Relaxed surfaces of Y5Ni2Bi (I4/mcm)

Miller indices refer to the conventional cell with roughly a = 7.7 Å, c = 13.7 Å. A slab's termination, or an adsorbate's site, needn't be the most stable one. Unless it was free, the lattice is the bulk crystal's, which may come from another functional.

A (001) slab (4 Bi, 8 Ni and 20 Y atoms), relaxed in RPBE with the first 16 atoms held:
32
Lattice="7.8052 0 0 0 7.8052 0 0 0 27.4162" pbc="T T F"
Y 2.614 1.289 6.524
Y 6.516 2.614 6.524
Y 1.289 5.192 6.524
Y 5.192 6.516 6.524
Ni 4.937 1.034 8.16
Ni 1.034 2.868 8.16
Ni 6.771 4.937 8.16
Ni 2.868 6.771 8.16
Y 0 0 8.292
Y 3.903 3.903 8.292
Y 2.685 1.217 10.081
Y 6.588 2.685 10.081
Y 1.217 5.12 10.081
Y 5.12 6.588 10.081
Bi 0 0 11.666
Bi 3.903 3.903 11.666
Y 5.139 1.237 13.273
Y 1.237 2.666 13.273
Y 6.568 5.139 13.273
Y 2.666 6.568 13.273
Y 0 0 15.09
Ni 2.929 0.974 15.09
Ni 6.832 2.929 15.09
Y 3.903 3.903 15.09
Ni 0.974 4.876 15.09
Ni 4.876 6.832 15.09
Y 5.267 1.364 16.931
Y 1.364 2.539 16.931
Y 6.441 5.267 16.931
Y 2.539 6.441 16.931
Bi 0 0 18.419
Bi 3.903 3.903 18.419

A (001) slab with C added as an adsorbate (4 Bi, 1 C, 8 Ni and 20 Y atoms), relaxed in RPBE with the first 16 atoms held:
33
Lattice="7.8052 0 0 0 7.8052 0 0 0 27.4162" pbc="T T F"
Bi 0 0 6.499
Bi 3.903 3.903 6.499
Y 5.251 1.349 7.984
Y 1.349 2.554 7.984
Y 6.457 5.251 7.984
Y 2.554 6.457 7.984
Y 0 0 9.825
Ni 2.877 1.025 9.825
Ni 6.78 2.877 9.825
Y 3.903 3.903 9.825
Ni 1.025 4.928 9.825
Ni 4.928 6.78 9.825
Y 5.12 1.217 11.666
Y 1.217 2.685 11.666
Y 6.588 5.12 11.666
Y 2.685 6.588 11.666
Bi 0 0 13.209
Bi 3.903 3.903 13.289
Y 2.721 1.277 14.904
Y 6.528 2.721 14.904
Y 1.277 5.084 14.904
Y 5.084 6.528 14.904
Y 0 0 16.419
Ni 4.832 1.054 16.763
Ni 1.054 2.973 16.763
Ni 6.751 4.832 16.763
Ni 2.973 6.751 16.763
Y 3.903 3.903 16.971
Y 2.27 1.046 18.529
Y 6.759 2.27 18.529
Y 1.046 5.536 18.529
Y 5.536 6.759 18.529
C 0 0 18.712

A (001) slab with C added as an adsorbate (4 Bi, 1 C, 8 Ni and 20 Y atoms), relaxed in RPBE with the first 16 atoms held:
33
Lattice="7.8052 0 0 0 7.8052 0 0 0 27.4162" pbc="T T F"
Bi 0 0 6.499
Bi 3.903 3.903 6.499
Y 5.251 1.349 7.984
Y 1.349 2.554 7.984
Y 6.457 5.251 7.984
Y 2.554 6.457 7.984
Y 0 0 9.825
Ni 2.877 1.025 9.825
Ni 6.78 2.877 9.825
Y 3.903 3.903 9.825
Ni 1.025 4.928 9.825
Ni 4.928 6.78 9.825
Y 5.12 1.217 11.666
Y 1.217 2.685 11.666
Y 6.588 5.12 11.666
Y 2.685 6.588 11.666
Bi 3.919 3.895 13.263
Bi 0.007 7.789 13.263
Y 2.622 1.281 14.85
Y 6.612 2.624 14.832
Y 1.278 5.096 14.832
Y 5.032 6.676 14.823
Ni 6.763 4.944 16.399
Y 4.016 3.957 16.649
Y 7.75 7.691 16.649
Ni 1.095 2.807 16.685
Ni 4.953 1.06 16.813
Ni 2.842 6.755 16.813
C 6.747 4.961 18.277
Y 2.573 1.329 18.377
Y 6.571 2.64 18.526
Y 1.262 5.136 18.526
Y 5.119 6.589 18.588

A (001) slab with C added as an adsorbate (4 Bi, 1 C, 8 Ni and 20 Y atoms), relaxed in RPBE with the first 16 atoms held:
33
Lattice="7.8052 0 0 0 7.8052 0 0 0 27.4162" pbc="T T F"
Y 2.614 1.289 6.524
Y 6.516 2.614 6.524
Y 1.289 5.192 6.524
Y 5.192 6.516 6.524
Ni 4.937 1.034 8.16
Ni 1.034 2.868 8.16
Ni 6.771 4.937 8.16
Ni 2.868 6.771 8.16
Y 0 0 8.292
Y 3.903 3.903 8.292
Y 2.685 1.217 10.081
Y 6.588 2.685 10.081
Y 1.217 5.12 10.081
Y 5.12 6.588 10.081
Bi 0 0 11.666
Bi 3.903 3.903 11.666
Y 1.197 2.706 13.19
Y 6.608 5.099 13.19
Y 5.098 1.196 13.282
Y 2.707 6.61 13.282
Y 0 0 15.112
Ni 2.624 1.279 15.098
Ni 6.847 2.944 15.101
Y 3.903 3.903 15.112
Ni 0.959 4.861 15.101
Ni 5.182 6.526 15.098
C 3.903 0 15.226
Y 5.255 1.353 16.913
Y 2.55 6.453 16.913
Y 1.273 2.629 17.045
Y 6.532 5.176 17.045
Bi 0 0 18.423
Bi 3.903 3.903 18.423

A (001) slab (4 Bi, 8 Ni and 20 Y atoms), relaxed in RPBE with the first 16 atoms held:
32
Lattice="7.8052 0 0 0 7.8052 0 0 0 27.4162" pbc="T T F"
Bi 0 0 6.499
Bi 3.903 3.903 6.499
Y 5.251 1.349 7.984
Y 1.349 2.554 7.984
Y 6.457 5.251 7.984
Y 2.554 6.457 7.984
Y 0 0 9.825
Ni 2.877 1.025 9.825
Ni 6.78 2.877 9.825
Y 3.903 3.903 9.825
Ni 1.025 4.928 9.825
Ni 4.928 6.78 9.825
Y 5.12 1.217 11.666
Y 1.217 2.685 11.666
Y 6.588 5.12 11.666
Y 2.685 6.588 11.666
Bi 0 0 13.267
Bi 3.903 3.903 13.267
Y 2.682 1.22 14.841
Y 6.586 2.682 14.841
Y 1.22 5.123 14.841
Y 5.123 6.586 14.841
Y 0 0 16.634
Y 3.903 3.903 16.634
Ni 4.934 1.032 16.763
Ni 1.032 2.871 16.763
Ni 6.773 4.934 16.763
Ni 2.871 6.773 16.763
Y 2.609 1.293 18.398
Y 6.512 2.609 18.398
Y 1.293 5.196 18.398
Y 5.196 6.512 18.398

A (001) slab with O added as an adsorbate (4 Bi, 8 Ni, 1 O and 20 Y atoms), relaxed in RPBE with the first 16 atoms held:
33
Lattice="7.8052 0 0 0 7.8052 0 0 0 27.4162" pbc="T T F"
Bi 0 0 6.499
Bi 3.903 3.903 6.499
Y 5.251 1.349 7.984
Y 1.349 2.554 7.984
Y 6.457 5.251 7.984
Y 2.554 6.457 7.984
Y 0 0 9.825
Ni 2.877 1.025 9.825
Ni 6.78 2.877 9.825
Y 3.903 3.903 9.825
Ni 1.025 4.928 9.825
Ni 4.928 6.78 9.825
Y 5.12 1.217 11.666
Y 1.217 2.685 11.666
Y 6.588 5.12 11.666
Y 2.685 6.588 11.666
Bi 3.929 3.87 13.276
Bi 7.758 7.796 13.284
Y 1.325 5.189 14.846
Y 2.563 1.182 14.859
Y 6.684 2.714 14.863
Y 5.047 6.553 14.879
Ni 1.136 3.053 16.627
Y 3.983 3.717 16.626
Ni 4.93 1.008 16.792
Ni 6.809 4.928 16.829
Ni 2.862 6.836 16.754
Y 7.675 7.749 16.771
Y 1.43 5.164 18.365
Y 5.008 6.409 18.408
Y 2.387 1.272 18.491
Y 6.65 2.525 18.535
O 0.255 0.894 18.757

A (001) slab with O added as an adsorbate (4 Bi, 8 Ni, 1 O and 20 Y atoms), relaxed in RPBE with the first 16 atoms held:
33
Lattice="7.8052 0 0 0 7.8052 0 0 0 27.4162" pbc="T T F"
Bi 0 0 6.499
Bi 3.903 3.903 6.499
Y 5.251 1.349 7.984
Y 1.349 2.554 7.984
Y 6.457 5.251 7.984
Y 2.554 6.457 7.984
Y 0 0 9.825
Ni 2.877 1.025 9.825
Ni 6.78 2.877 9.825
Y 3.903 3.903 9.825
Ni 1.025 4.928 9.825
Ni 4.928 6.78 9.825
Y 5.12 1.217 11.666
Y 1.217 2.685 11.666
Y 6.588 5.12 11.666
Y 2.685 6.588 11.666
Bi 0 0.032 13.271
Bi 3.87 3.903 13.27
Y 2.794 1.11 14.875
Y 6.496 2.73 14.867
Y 1.17 5.212 14.866
Y 5.221 6.489 14.89
Y 7.799 0.184 16.644
Y 3.719 3.914 16.642
Ni 6.794 4.913 16.589
Ni 4.957 0.992 16.792
Ni 1.023 2.881 16.791
Ni 2.913 6.753 16.793
Y 2.716 1.192 18.425
Y 6.441 2.808 18.543
Y 1.095 5.263 18.543
Y 5.419 6.29 18.551
O 6.896 4.812 19.336
